Relaxed surfaces of AuTiW2 (P42/mmc)

Miller indices refer to the conventional cell with roughly a = 5.1 Å, c = 5.1 Å. A slab's termination, or an adsorbate's site, needn't be the most stable one. Unless it was free, the lattice is the bulk crystal's, which may come from another functional.

A (001) slab (4 Au, 4 Ti and 8 W atoms), relaxed in RPBE with the first 9 atoms held:
16
Lattice="5.1257 0 0 0 5.1257 0 0 0 23.6158" pbc="T T F"
Ti 0 0 6.235
Au 2.563 0 7.153
W 1.275 2.563 7.536
W 3.851 2.563 7.536
Ti 0 0 8.656
W 2.563 1.277 9.924
Au 0 2.563 9.924
W 2.563 3.849 9.924
Ti 0 0 11.192
Au 2.563 0 12.37
W 1.283 2.563 12.512
W 3.843 2.563 12.512
Ti 0 0 13.987
W 2.563 1.272 14.777
W 2.563 3.854 14.777
Au 0 2.563 15.163

A (001) slab with CO added as an adsorbate (4 Au, 1 C, 1 O, 4 Ti and 8 W atoms), relaxed in RPBE with the first 11 atoms held:
18
Lattice="5.1257 0 0 0 5.1257 0 0 0 23.6158" pbc="T T F"
Au 0 2.563 5.969
W 2.563 1.278 6.315
W 2.563 3.848 6.315
Ti 0 0 7.111
Au 2.563 0 8.656
W 1.277 2.563 8.656
W 3.849 2.563 8.656
Ti 0 0 9.924
W 2.563 1.277 11.192
Au 0 2.563 11.192
W 2.563 3.849 11.192
Ti 0.045 0.014 12.493
W 1.525 2.573 13.472
W 4.127 2.557 13.87
Au 2.652 5.106 13.865
Ti 0.078 0.031 15.039
C 4.651 2.066 15.683
O 5 1.389 16.673

A (001) slab with CO added as an adsorbate (4 Au, 1 C, 1 O, 4 Ti and 8 W atoms), relaxed in RPBE with the first 11 atoms held:
18
Lattice="5.1257 0 0 0 5.1257 0 0 0 23.6158" pbc="T T F"
Au 0 2.563 5.969
W 2.563 1.278 6.315
W 2.563 3.848 6.315
Ti 0 0 7.111
Au 2.563 0 8.656
W 1.277 2.563 8.656
W 3.849 2.563 8.656
Ti 0 0 9.924
W 2.563 1.277 11.192
Au 0 2.563 11.192
W 2.563 3.849 11.192
Ti 0.052 0 12.499
W 1.549 2.563 13.462
Au 2.657 0 13.873
W 4.152 2.563 13.859
Ti 0.043 0 14.969
C 4.754 2.563 15.746
O 5.109 2.563 16.894

A (001) slab (4 Au, 4 Ti and 8 W atoms), relaxed in RPBE with the first 11 atoms held:
16
Lattice="5.1257 0 0 0 5.1257 0 0 0 23.6158" pbc="T T F"
Au 0 2.563 5.969
W 2.563 1.278 6.315
W 2.563 3.848 6.315
Ti 0 0 7.111
Au 2.563 0 8.656
W 1.277 2.563 8.656
W 3.849 2.563 8.656
Ti 0 0 9.924
W 2.563 1.277 11.192
Au 0 2.563 11.192
W 2.563 3.849 11.192
Ti 0.003 0 12.478
W 1.274 2.563 13.587
W 3.859 2.562 13.589
Au 2.567 0 13.975
Ti 0.005 0.001 14.901
